Relaxed point defects in AlIn4N5 (Cm)

Each is one defect in a periodic cell, named by the atoms that it adds and removes. Nearby atoms may have rearranged, and its site needn't be the most stable one. Unless it was free, the lattice is the bulk crystal's, which may come from another functional.

One N vacancy (Al9In36N44), relaxed in r2SCAN:
89
Lattice="8.9535 -5.1773 0.0099 8.9535 5.1773 0.0099 -17.916 0 13.9594" pbc="T T T"
N 8.866 1.566 0.048
N 2.893 -1.571 0.064
N 8.865 -1.573 0.064
N 14.825 -1.573 0.053
N 2.894 1.575 0.057
N 14.831 1.571 0.077
Al 1.949 0.002 0.64
Al 7.919 -0.001 0.647
In 7.98 -3.485 0.675
In 4.996 -1.694 0.676
In 10.966 -1.693 0.679
Al 13.885 -0.001 0.652
In 4.998 1.693 0.672
In 10.965 1.694 0.676
In 7.98 3.483 0.653
N 1.795 0.007 2.544
N 7.766 -0.002 2.551
N 13.728 -0.002 2.556
N -0.895 -1.562 2.812
N 5.073 -1.567 2.842
N 11.041 -1.565 2.849
N -0.897 1.571 2.833
N 5.071 1.564 2.842
N 11.044 1.568 2.846
In 2.949 -1.665 3.347
In 2.949 1.673 3.346
In 8.917 1.675 3.347
In 5.938 3.509 3.344
In 5.931 -3.509 3.351
In 8.919 -1.669 3.353
Al 0.061 0.001 3.374
Al 6.033 -0.002 3.385
Al 11.998 0 3.386
N -5.755 0 5.3
N 0.219 0.001 5.292
N 6.196 -0.005 5.306
N -0.091 -3.618 5.486
N -3.076 -1.557 5.482
N 2.893 -1.545 5.5
N -3.078 1.554 5.494
N 2.888 1.575 5.513
N -0.074 3.619 5.511
In 2.009 -3.463 6.03
In -0.971 -1.7 6.027
In 4.999 -1.701 6.042
In -0.972 1.692 6.03
In 5.011 1.701 6.032
In 2.021 3.485 6.03
Al -3.991 -0.005 6.082
Al 1.968 0.006 6.092
Al 7.951 0.005 6.097
N -9.963 -0.01 7.993
N -4.039 -0.021 7.999
N 1.95 0.026 8.008
N -4.004 -3.453 8.174
N -0.998 -1.712 8.174
N -6.972 1.678 8.173
N -0.971 1.721 8.182
N -3.983 3.463 8.178
In -5.055 -1.726 8.839
In -7.976 -0.073 8.839
In -1.983 -3.458 8.886
In 1 -1.722 8.89
In -2.043 -0.004 8.882
In 3.927 -0.004 8.899
In -4.965 1.715 8.893
In 1.038 1.776 8.875
In -1.984 3.46 8.898
N -7.961 -3.422 11.017
N -10.955 -1.748 11.044
N -5.005 -1.744 10.998
N -13.953 0 11.037
N -7.979 -0.018 10.998
N -2.017 0.002 11.039
N -10.958 1.743 11.031
N -4.986 1.747 11.049
N -7.967 3.429 11.035
In -5.989 -3.464 11.837
In -8.978 -1.713 11.835
In -3.019 -1.713 11.815
In -11.94 -0.002 11.764
In -5.973 0.001 11.761
In -0.001 0.002 11.754
In -8.974 1.704 11.81
In -3.009 1.712 11.846
In -5.992 3.466 11.842
N -17.736 0.006 13.891
N -11.77 -0.001 13.917
N -5.804 -0.002 13.914
